Relaxed structures from a DFT study of Zr at the Σ9 (114)[1-10] symmetric tilt grain boundary in bcc Mo

They can include metastable forms and reference structures, such as a clean host or a free molecule. Learned potentials proposed many of the starting structures, and made any amorphous part.

A periodic cell (143 Mo and 1 Zr atoms), relaxed in r2SCAN with the first 20 atoms held:
144
Lattice="8.9117 0 0 0 9.4523 0 0 0 27.2938" pbc="T T T"
Mo 1.114 3.699 0.082
Mo 5.57 3.699 0.082
Mo 3.342 8.425 0.082
Mo 7.798 8.425 0.082
Mo 1.114 1.07 0.304
Mo 5.57 1.07 0.304
Mo 3.342 5.796 0.304
Mo 7.798 5.796 0.304
Mo 3.342 3.192 1.466
Mo 7.798 3.192 1.466
Mo 1.114 7.918 1.466
Mo 5.57 7.918 1.466
Mo 3.342 0.528 25.355
Mo 7.798 0.528 25.355
Mo 1.114 5.255 25.355
Mo 5.57 5.255 25.355
Mo 3.342 3.078 26.033
Mo 7.798 3.078 26.033
Mo 1.114 7.804 26.033
Mo 5.57 7.804 26.033
Mo 3.342 0.626 2.087
Mo 7.799 0.627 2.087
Mo 1.114 5.353 2.092
Mo 5.571 5.353 2.089
Mo 1.116 2.665 2.857
Mo 5.571 2.664 2.858
Mo 3.345 7.392 2.86
Mo 7.799 7.392 2.86
Mo 1.116 0.065 3.561
Mo 5.572 0.066 3.556
Mo 3.344 4.792 3.55
Mo 7.799 4.792 3.55
Mo 3.342 2.136 4.346
Mo 7.8 2.136 4.347
Mo 1.115 6.862 4.341
Mo 5.571 6.864 4.346
Mo 1.116 4.261 5.046
Mo 5.572 4.261 5.051
Mo 3.343 8.989 5.051
Mo 7.801 8.99 5.05
Mo 1.116 1.637 5.802
Mo 5.572 1.633 5.814
Mo 3.341 6.364 5.809
Mo 7.802 6.364 5.809
Mo 3.34 3.747 6.514
Mo 7.803 3.747 6.514
Mo 1.116 8.477 6.538
Mo 5.572 8.469 6.526
Mo 3.348 1.099 7.314
Mo 7.794 1.099 7.315
Mo 1.115 5.836 7.298
Mo 5.571 5.826 7.312
Mo 1.115 3.209 8.027
Mo 5.571 3.211 8.03
Mo 3.349 7.936 8.025
Mo 7.794 7.937 8.025
Mo 1.115 0.568 8.751
Mo 5.571 0.578 8.782
Mo 3.349 5.321 8.765
Mo 7.792 5.321 8.766
Mo 3.379 2.72 9.477
Mo 7.764 2.72 9.477
Mo 1.115 7.422 9.501
Mo 5.572 7.434 9.499
Mo 1.116 4.851 10.235
Mo 3.343 0.045 10.291
Mo 7.8 0.045 10.291
Mo 5.571 4.795 10.269
Mo 5.573 2.173 11
Mo 3.354 6.905 11.004
Mo 7.791 6.906 11.004
Zr 1.117 2.216 11.094
Mo 3.38 4.214 11.689
Mo 7.765 4.214 11.69
Mo 1.117 8.884 11.735
Mo 5.572 8.909 11.712
Mo 3.427 1.639 12.432
Mo 7.72 1.639 12.432
Mo 1.117 6.351 12.387
Mo 5.573 6.364 12.388
Mo 5.573 0.998 13.744
Mo 3.351 5.727 13.73
Mo 7.796 5.727 13.731
Mo 1.118 0.979 13.766
Mo 3.349 8.352 13.933
Mo 7.787 8.352 13.934
Mo 5.569 3.65 14.004
Mo 1.113 3.649 14.07
Mo 3.336 1.515 15.143
Mo 7.804 1.514 15.144
Mo 1.115 6.244 15.117
Mo 5.571 6.25 15.123
Mo 3.344 4.086 15.754
Mo 7.795 4.085 15.754
Mo 1.114 8.809 15.75
Mo 5.57 8.804 15.757
Mo 1.113 2.049 16.537
Mo 5.569 2.043 16.519
Mo 3.341 6.771 16.518
Mo 7.798 6.771 16.518
Mo 5.57 4.649 17.221
Mo 1.114 4.652 17.226
Mo 3.341 9.371 17.22
Mo 7.798 9.371 17.221
Mo 3.342 2.58 18.016
Mo 7.799 2.58 18.016
Mo 1.114 7.303 18.01
Mo 5.57 7.304 18.011
Mo 1.114 0.455 18.711
Mo 5.57 0.455 18.712
Mo 3.344 5.182 18.71
Mo 7.796 5.182 18.71
Mo 1.115 3.086 19.477
Mo 5.571 3.084 19.474
Mo 3.343 7.81 19.471
Mo 7.798 7.81 19.471
Mo 3.343 0.974 20.187
Mo 7.798 0.974 20.187
Mo 1.115 5.703 20.19
Mo 5.57 5.701 20.188
Mo 3.343 3.622 20.981
Mo 7.799 3.622 20.981
Mo 1.115 8.348 20.98
Mo 5.571 8.348 20.979
Mo 1.114 1.509 21.686
Mo 5.57 1.509 21.686
Mo 3.342 6.236 21.684
Mo 7.798 6.236 21.684
Mo 1.115 4.135 22.438
Mo 5.571 4.135 22.437
Mo 3.343 8.86 22.436
Mo 7.798 8.861 22.437
Mo 3.342 2.015 23.153
Mo 7.798 2.016 23.154
Mo 1.114 6.742 23.154
Mo 5.57 6.742 23.154
Mo 3.343 4.677 23.942
Mo 7.799 4.677 23.941
Mo 1.115 9.402 23.94
Mo 5.571 9.403 23.941
Mo 1.115 2.553 24.652
Mo 5.571 2.554 24.652
Mo 3.343 7.28 24.652
Mo 7.799 7.28 24.652

A periodic cell (143 Mo and 1 Zr atoms), relaxed in r2SCAN with the first 20 atoms held:
144
Lattice="8.9117 0 0 0 9.4523 0 0 0 27.2938" pbc="T T T"
Mo 1.114 3.699 0.082
Mo 5.57 3.699 0.082
Mo 3.342 8.425 0.082
Mo 7.798 8.425 0.082
Mo 1.114 1.07 0.304
Mo 5.57 1.07 0.304
Mo 3.342 5.796 0.304
Mo 7.798 5.796 0.304
Mo 3.342 3.192 1.466
Mo 7.798 3.192 1.466
Mo 1.114 7.918 1.466
Mo 5.57 7.918 1.466
Mo 3.342 0.528 25.355
Mo 7.798 0.528 25.355
Mo 1.114 5.255 25.355
Mo 5.57 5.255 25.355
Mo 3.342 3.078 26.033
Mo 7.798 3.078 26.033
Mo 1.114 7.804 26.033
Mo 5.57 7.804 26.033
Mo 3.342 0.626 2.084
Mo 7.797 0.626 2.084
Mo 1.113 5.352 2.088
Mo 5.569 5.352 2.086
Mo 1.114 2.662 2.854
Mo 5.57 2.663 2.856
Mo 3.342 7.389 2.857
Mo 7.798 7.388 2.857
Mo 1.114 0.063 3.551
Mo 5.57 0.064 3.551
Mo 3.341 4.789 3.552
Mo 7.798 4.789 3.552
Mo 3.34 2.134 4.342
Mo 7.797 2.134 4.342
Mo 1.113 6.858 4.34
Mo 5.569 6.858 4.344
Mo 1.113 4.26 5.047
Mo 5.569 4.257 5.046
Mo 3.341 8.983 5.041
Mo 7.797 8.983 5.041
Mo 1.112 1.632 5.797
Mo 5.568 1.628 5.802
Mo 3.343 6.355 5.805
Mo 7.794 6.355 5.806
Mo 3.342 3.738 6.517
Mo 7.794 3.738 6.516
Mo 1.112 8.463 6.517
Mo 5.568 8.465 6.516
Mo 3.34 1.098 7.303
Mo 7.795 1.098 7.303
Mo 1.111 5.811 7.303
Mo 5.567 5.819 7.311
Mo 1.111 3.209 8.016
Mo 5.567 3.208 8.022
Mo 3.341 7.933 8.013
Mo 7.792 7.934 8.012
Mo 1.111 0.594 8.736
Mo 5.566 0.586 8.765
Mo 3.335 5.311 8.771
Mo 7.797 5.311 8.771
Mo 3.332 2.712 9.48
Mo 7.802 2.712 9.479
Mo 1.111 7.43 9.479
Mo 5.567 7.424 9.484
Mo 3.354 0.049 10.249
Mo 7.779 0.049 10.249
Mo 1.111 4.779 10.288
Mo 5.567 4.77 10.276
Mo 1.112 2.175 10.978
Mo 5.567 2.171 10.996
Mo 3.35 6.889 10.997
Mo 7.785 6.889 10.997
Mo 1.111 8.885 11.549
Mo 3.34 4.2 11.7
Mo 7.795 4.2 11.7
Mo 5.567 8.915 11.684
Mo 7.746 1.639 12.35
Mo 3.39 1.64 12.35
Mo 1.112 6.391 12.383
Mo 5.568 6.368 12.375
Zr 1.111 0.881 13.715
Mo 5.568 1.007 13.722
Mo 3.353 5.749 13.724
Mo 7.782 5.748 13.724
Mo 5.563 3.648 13.961
Mo 1.109 3.736 14.026
Mo 3.413 8.342 14.036
Mo 7.715 8.341 14.034
Mo 3.374 1.516 15.139
Mo 7.756 1.517 15.139
Mo 1.109 6.235 15.116
Mo 5.565 6.241 15.13
Mo 3.338 4.086 15.743
Mo 7.792 4.087 15.744
Mo 5.566 8.801 15.767
Mo 1.109 8.78 15.868
Mo 1.109 2.046 16.523
Mo 5.565 2.046 16.512
Mo 3.346 6.758 16.527
Mo 7.784 6.758 16.527
Mo 5.565 4.64 17.222
Mo 1.11 4.651 17.223
Mo 3.349 9.377 17.24
Mo 7.782 9.377 17.24
Mo 3.331 2.583 18.023
Mo 7.802 2.583 18.023
Mo 1.111 7.304 18.011
Mo 5.566 7.297 18.022
Mo 1.111 0.464 18.739
Mo 5.567 0.457 18.716
Mo 3.334 5.181 18.712
Mo 7.798 5.181 18.712
Mo 1.111 3.081 19.477
Mo 5.567 3.082 19.47
Mo 3.34 7.809 19.481
Mo 7.794 7.809 19.481
Mo 3.34 0.976 20.196
Mo 7.794 0.976 20.196
Mo 1.111 5.696 20.2
Mo 5.567 5.699 20.192
Mo 3.342 3.62 20.985
Mo 7.794 3.62 20.986
Mo 1.112 8.343 20.981
Mo 5.568 8.347 20.984
Mo 1.112 1.511 21.694
Mo 5.568 1.508 21.691
Mo 3.342 6.234 21.688
Mo 7.794 6.234 21.688
Mo 1.113 4.135 22.437
Mo 5.569 4.133 22.438
Mo 3.341 8.86 22.441
Mo 7.796 8.86 22.441
Mo 3.341 2.016 23.156
Mo 7.797 2.016 23.156
Mo 1.113 6.74 23.16
Mo 5.569 6.74 23.156
Mo 3.342 4.676 23.944
Mo 7.798 4.676 23.944
Mo 1.114 9.402 23.942
Mo 5.57 9.403 23.942
Mo 1.115 2.553 24.656
Mo 5.571 2.554 24.655
Mo 3.343 7.279 24.653
Mo 7.798 7.28 24.653

A slab (143 Mo and 1 Zr atoms), relaxed in r2SCAN with the first 20 atoms held:
144
Lattice="8.9117 0 0 0 9.4523 0 0 0 38.85" pbc="T T F"
Mo 3.34 0.533 18.124
Mo 7.796 0.533 18.124
Mo 1.112 5.259 18.124
Mo 5.568 5.259 18.124
Mo 3.34 3.082 18.81
Mo 7.796 3.082 18.81
Mo 1.112 7.808 18.81
Mo 5.568 7.808 18.81
Mo 1.112 3.729 20.151
Mo 5.568 3.729 20.151
Mo 3.34 8.455 20.151
Mo 7.796 8.455 20.151
Mo 1.112 1.107 20.379
Mo 5.568 1.107 20.379
Mo 3.34 5.833 20.379
Mo 7.796 5.833 20.379
Mo 3.34 3.213 21.536
Mo 7.796 3.213 21.536
Mo 1.112 7.939 21.536
Mo 5.568 7.939 21.536
Mo 1.113 0.697 6.51
Mo 5.569 1.007 6.508
Mo 3.387 5.837 6.502
Mo 7.751 5.839 6.502
Zr 1.111 3.584 6.773
Mo 5.567 3.465 7.124
Mo 3.361 8.287 7.125
Mo 7.773 8.288 7.125
Mo 3.296 1.476 7.77
Mo 7.836 1.476 7.771
Mo 5.567 6.242 7.767
Mo 1.111 6.264 7.752
Mo 3.37 4.155 8.463
Mo 7.764 4.155 8.463
Mo 1.112 8.829 8.524
Mo 5.567 8.866 8.48
Mo 1.112 2.07 9.261
Mo 5.567 2.071 9.269
Mo 3.34 6.789 9.304
Mo 7.795 6.789 9.304
Mo 1.111 4.655 9.945
Mo 5.567 4.673 9.993
Mo 3.346 9.406 10.013
Mo 7.787 9.406 10.013
Mo 3.34 2.574 10.746
Mo 7.796 2.574 10.746
Mo 1.112 7.283 10.774
Mo 5.567 7.291 10.758
Mo 1.112 0.466 11.467
Mo 5.568 0.458 11.483
Mo 3.335 5.178 11.478
Mo 7.8 5.179 11.478
Mo 1.112 3.091 12.246
Mo 5.568 3.089 12.238
Mo 3.337 7.817 12.255
Mo 7.799 7.817 12.255
Mo 1.112 5.71 12.944
Mo 3.339 0.993 12.961
Mo 7.796 0.992 12.961
Mo 5.567 5.714 12.953
Mo 3.338 3.628 13.724
Mo 7.798 3.628 13.723
Mo 1.112 8.352 13.734
Mo 5.568 8.354 13.729
Mo 1.112 1.517 14.441
Mo 5.568 1.516 14.45
Mo 3.34 6.241 14.452
Mo 7.797 6.241 14.453
Mo 1.113 4.139 15.205
Mo 5.568 4.137 15.204
Mo 3.341 8.867 15.207
Mo 7.796 8.867 15.206
Mo 3.34 2.018 15.927
Mo 7.797 2.018 15.927
Mo 1.113 6.743 15.92
Mo 5.569 6.743 15.924
Mo 3.341 4.676 16.703
Mo 7.797 4.676 16.703
Mo 1.113 9.402 16.709
Mo 5.569 9.402 16.704
Mo 1.113 2.557 17.42
Mo 5.569 2.557 17.425
Mo 3.342 7.282 17.427
Mo 7.796 7.282 17.427
Mo 3.34 0.647 22.166
Mo 7.796 0.647 22.167
Mo 1.112 5.374 22.167
Mo 5.568 5.373 22.167
Mo 1.113 2.684 22.931
Mo 5.569 2.684 22.931
Mo 3.341 7.41 22.932
Mo 7.797 7.41 22.932
Mo 1.113 0.084 23.63
Mo 5.569 0.084 23.63
Mo 3.341 4.81 23.63
Mo 7.796 4.81 23.63
Mo 3.339 2.155 24.423
Mo 7.795 2.155 24.423
Mo 1.111 6.881 24.423
Mo 5.567 6.881 24.423
Mo 1.111 4.278 25.135
Mo 5.567 4.278 25.135
Mo 3.339 9.004 25.135
Mo 7.795 9.004 25.135
Mo 1.111 1.647 25.885
Mo 5.567 1.647 25.885
Mo 3.339 6.373 25.885
Mo 7.795 6.373 25.885
Mo 3.339 3.756 26.596
Mo 7.795 3.756 26.596
Mo 1.111 8.483 26.596
Mo 5.567 8.483 26.596
Mo 3.339 1.114 27.388
Mo 7.795 1.114 27.388
Mo 1.111 5.84 27.388
Mo 5.567 5.84 27.388
Mo 1.111 3.23 28.105
Mo 5.566 3.23 28.105
Mo 3.338 7.956 28.105
Mo 7.794 7.956 28.105
Mo 1.11 0.617 28.847
Mo 5.565 0.617 28.847
Mo 3.338 5.343 28.847
Mo 7.793 5.343 28.847
Mo 3.339 2.736 29.561
Mo 7.795 2.736 29.561
Mo 1.111 7.462 29.561
Mo 5.567 7.462 29.562
Mo 3.339 0.07 30.401
Mo 7.794 0.07 30.401
Mo 1.111 4.796 30.401
Mo 5.567 4.796 30.401
Mo 1.11 2.155 31.093
Mo 5.566 2.155 31.093
Mo 3.338 6.881 31.093
Mo 7.794 6.881 31.094
Mo 3.337 4.173 31.713
Mo 7.793 4.173 31.713
Mo 1.109 8.899 31.713
Mo 5.565 8.899 31.713
Mo 3.338 1.714 32.356
Mo 7.794 1.715 32.356
Mo 1.111 6.44 32.356
Mo 5.566 6.44 32.356

A slab (143 Mo and 1 Zr atoms), relaxed in r2SCAN with the first 20 atoms held:
144
Lattice="8.9117 0 0 0 9.4523 0 0 0 38.85" pbc="T T F"
Mo 3.34 0.533 18.124
Mo 7.796 0.533 18.124
Mo 1.112 5.259 18.124
Mo 5.568 5.259 18.124
Mo 3.34 3.082 18.81
Mo 7.796 3.082 18.81
Mo 1.112 7.808 18.81
Mo 5.568 7.808 18.81
Mo 1.112 3.729 20.151
Mo 5.568 3.729 20.151
Mo 3.34 8.455 20.151
Mo 7.796 8.455 20.151
Mo 1.112 1.107 20.379
Mo 5.568 1.107 20.379
Mo 3.34 5.833 20.379
Mo 7.796 5.833 20.379
Mo 3.34 3.213 21.536
Mo 7.796 3.213 21.536
Mo 1.112 7.939 21.536
Mo 5.568 7.939 21.536
Mo 1.112 1.049 6.497
Mo 5.568 1.049 6.497
Mo 3.34 5.776 6.497
Mo 7.796 5.776 6.497
Mo 1.11 3.508 7.136
Mo 5.566 3.508 7.136
Mo 3.338 8.234 7.136
Mo 7.794 8.234 7.136
Mo 3.338 1.495 7.759
Mo 7.794 1.495 7.759
Mo 1.11 6.221 7.759
Mo 5.566 6.221 7.759
Mo 3.34 4.136 8.454
Mo 7.795 4.136 8.454
Mo 1.112 8.862 8.454
Mo 5.567 8.862 8.454
Mo 1.111 2.075 9.287
Mo 5.567 2.075 9.287
Mo 3.339 6.801 9.287
Mo 7.795 6.801 9.287
Mo 1.11 4.682 10.005
Mo 5.566 4.682 10.005
Mo 3.338 9.408 10.005
Mo 7.794 9.408 10.005
Mo 3.339 2.569 10.75
Mo 7.795 2.569 10.75
Mo 1.111 7.295 10.75
Mo 5.567 7.295 10.75
Mo 1.111 0.455 11.473
Mo 5.567 0.455 11.474
Mo 3.339 5.181 11.473
Mo 7.795 5.181 11.473
Mo 1.112 3.088 12.248
Mo 5.567 3.088 12.248
Mo 3.34 7.814 12.248
Mo 7.795 7.815 12.248
Mo 3.339 0.99 12.961
Mo 7.795 0.99 12.961
Mo 1.111 5.716 12.961
Mo 5.567 5.716 12.961
Mo 3.34 3.628 13.724
Mo 7.795 3.628 13.724
Mo 1.112 8.354 13.724
Mo 5.567 8.354 13.724
Mo 1.112 1.516 14.448
Mo 5.568 1.516 14.448
Mo 3.34 6.242 14.447
Mo 7.795 6.242 14.447
Mo 1.112 4.141 15.204
Mo 5.568 4.141 15.204
Mo 3.34 8.867 15.204
Mo 7.796 8.867 15.204
Mo 3.341 2.019 15.926
Mo 7.796 2.019 15.926
Mo 1.113 6.745 15.926
Mo 5.569 6.745 15.926
Mo 3.341 4.676 16.703
Mo 7.797 4.676 16.703
Mo 1.113 9.402 16.703
Mo 5.569 9.402 16.703
Mo 1.113 2.556 17.425
Mo 5.569 2.556 17.425
Mo 3.341 7.282 17.424
Mo 7.797 7.282 17.424
Mo 3.34 0.649 22.169
Mo 7.796 0.649 22.166
Mo 1.111 5.375 22.162
Mo 5.568 5.375 22.162
Mo 1.113 2.687 22.934
Mo 5.569 2.687 22.934
Mo 3.341 7.411 22.927
Mo 7.797 7.411 22.931
Mo 1.113 0.086 23.629
Mo 5.567 0.086 23.629
Mo 3.34 4.809 23.636
Mo 7.796 4.811 23.633
Mo 3.339 2.158 24.423
Mo 7.795 2.157 24.422
Mo 1.111 6.883 24.422
Mo 5.567 6.883 24.422
Mo 1.112 4.281 25.128
Mo 5.566 4.281 25.129
Mo 3.339 9.007 25.139
Mo 7.795 9.007 25.133
Mo 1.111 1.651 25.887
Mo 5.566 1.651 25.886
Mo 3.339 6.377 25.878
Mo 7.795 6.376 25.884
Mo 3.339 3.755 26.611
Mo 7.795 3.759 26.604
Mo 1.113 8.489 26.595
Mo 5.564 8.489 26.595
Mo 3.339 1.127 27.39
Mo 7.794 1.12 27.39
Mo 1.113 5.844 27.388
Mo 5.564 5.845 27.388
Mo 1.117 3.238 28.097
Mo 5.559 3.238 28.098
Mo 3.338 7.967 28.108
Mo 7.794 7.958 28.101
Mo 1.105 0.623 28.841
Mo 5.569 0.623 28.841
Mo 3.338 5.354 28.839
Mo 7.793 5.341 28.854
Mo 3.338 2.726 29.626
Mo 7.794 2.732 29.57
Mo 1.104 7.456 29.555
Mo 5.572 7.456 29.555
Mo 3.338 0.053 30.371
Mo 7.794 0.063 30.4
Mo 1.106 4.806 30.396
Mo 5.571 4.806 30.395
Mo 1.068 2.169 31.069
Mo 5.607 2.17 31.069
Mo 3.338 6.87 31.091
Mo 7.793 6.88 31.091
Mo 7.793 4.196 31.732
Mo 3.338 4.268 31.695
Mo 1.118 8.908 31.697
Mo 5.557 8.908 31.697
Mo 7.794 1.734 32.361
Mo 1.107 6.447 32.361
Mo 5.571 6.449 32.361
Zr 3.338 1.627 32.637

A slab (144 Mo and 1 Zr atoms), relaxed in r2SCAN with the first 20 atoms held:
145
Lattice="8.9117 0 0 0 9.4523 0 0 0 38.85" pbc="T T F"
Mo 3.34 0.533 18.124
Mo 7.796 0.533 18.124
Mo 1.112 5.259 18.124
Mo 5.568 5.259 18.124
Mo 3.34 3.082 18.81
Mo 7.796 3.082 18.81
Mo 1.112 7.808 18.81
Mo 5.568 7.808 18.81
Mo 1.112 3.729 20.151
Mo 5.568 3.729 20.151
Mo 3.34 8.455 20.151
Mo 7.796 8.455 20.151
Mo 1.112 1.107 20.379
Mo 5.568 1.107 20.379
Mo 3.34 5.833 20.379
Mo 7.796 5.833 20.379
Mo 3.34 3.213 21.536
Mo 7.796 3.213 21.536
Mo 1.112 7.939 21.536
Mo 5.568 7.939 21.536
Mo 1.112 1.049 6.497
Mo 5.567 1.049 6.497
Mo 3.34 5.775 6.497
Mo 7.795 5.775 6.497
Mo 1.11 3.508 7.136
Mo 5.566 3.507 7.136
Mo 3.338 8.234 7.136
Mo 7.794 8.234 7.136
Mo 3.338 1.495 7.759
Mo 7.794 1.495 7.759
Mo 1.11 6.221 7.759
Mo 5.566 6.221 7.759
Mo 3.339 4.135 8.454
Mo 7.795 4.135 8.454
Mo 1.111 8.861 8.454
Mo 5.567 8.861 8.454
Mo 1.111 2.074 9.287
Mo 5.567 2.074 9.287
Mo 3.339 6.8 9.287
Mo 7.795 6.8 9.287
Mo 1.11 4.682 10.005
Mo 5.566 4.682 10.005
Mo 3.338 9.408 10.006
Mo 7.794 9.408 10.006
Mo 3.339 2.569 10.75
Mo 7.795 2.569 10.75
Mo 1.111 7.295 10.75
Mo 5.567 7.295 10.75
Mo 1.111 0.454 11.473
Mo 5.567 0.454 11.473
Mo 3.339 5.181 11.474
Mo 7.795 5.181 11.474
Mo 1.111 3.088 12.248
Mo 5.567 3.088 12.248
Mo 3.339 7.814 12.248
Mo 7.795 7.814 12.248
Mo 3.339 0.989 12.961
Mo 7.795 0.989 12.961
Mo 1.111 5.715 12.961
Mo 5.567 5.715 12.961
Mo 3.339 3.627 13.724
Mo 7.795 3.627 13.724
Mo 1.111 8.353 13.724
Mo 5.567 8.354 13.724
Mo 1.112 1.516 14.447
Mo 5.567 1.516 14.447
Mo 3.34 6.242 14.448
Mo 7.795 6.242 14.448
Mo 1.112 4.14 15.204
Mo 5.568 4.14 15.204
Mo 3.34 8.866 15.204
Mo 7.796 8.866 15.204
Mo 3.341 2.019 15.926
Mo 7.797 2.019 15.926
Mo 1.113 6.745 15.926
Mo 5.569 6.745 15.926
Mo 3.341 4.675 16.703
Mo 7.797 4.675 16.703
Mo 1.113 9.402 16.703
Mo 5.569 9.402 16.703
Mo 1.113 2.555 17.424
Mo 5.569 2.556 17.424
Mo 3.341 7.282 17.425
Mo 7.797 7.282 17.425
Mo 3.341 0.648 22.166
Mo 7.795 0.648 22.166
Mo 1.112 5.374 22.169
Mo 5.568 5.375 22.165
Mo 1.113 2.684 22.93
Mo 5.569 2.685 22.932
Mo 3.342 7.411 22.931
Mo 7.795 7.411 22.932
Mo 1.112 0.083 23.629
Mo 5.568 0.085 23.63
Mo 3.341 4.812 23.63
Mo 7.796 4.811 23.63
Mo 3.338 2.156 24.426
Mo 7.796 2.156 24.426
Mo 1.111 6.881 24.42
Mo 5.567 6.882 24.419
Mo 1.111 4.279 25.13
Mo 5.567 4.279 25.13
Mo 3.338 9.005 25.136
Mo 7.796 9.005 25.136
Mo 5.566 1.65 25.887
Mo 1.111 1.655 25.885
Mo 3.337 6.373 25.884
Mo 7.796 6.372 25.884
Mo 3.337 3.759 26.596
Mo 7.796 3.758 26.597
Mo 1.111 8.487 26.605
Mo 5.566 8.484 26.599
Mo 3.34 1.115 27.391
Mo 7.793 1.115 27.392
Mo 1.11 5.844 27.382
Mo 5.566 5.846 27.379
Mo 1.11 3.23 28.102
Mo 5.565 3.228 28.109
Mo 3.339 7.962 28.116
Mo 7.793 7.962 28.116
Mo 1.11 0.622 28.836
Mo 5.565 0.612 28.846
Mo 3.341 5.343 28.848
Mo 7.788 5.343 28.848
Mo 3.344 2.73 29.555
Mo 7.789 2.73 29.555
Mo 1.109 7.468 29.582
Mo 5.565 7.458 29.571
Mo 3.345 0.053 30.392
Mo 7.786 0.054 30.393
Mo 1.11 4.807 30.39
Mo 5.565 4.815 30.378
Mo 1.111 2.144 31.092
Mo 5.565 2.166 31.1
Mo 3.354 6.879 31.088
Mo 7.777 6.878 31.088
Mo 1.107 8.912 31.693
Mo 5.564 8.908 31.698
Mo 3.343 4.224 31.782
Mo 7.789 4.224 31.781
Mo 3.383 1.784 32.373
Mo 7.75 1.782 32.371
Mo 1.109 6.361 32.369
Mo 5.564 6.374 32.368
Zr 1.11 3.698 33.354
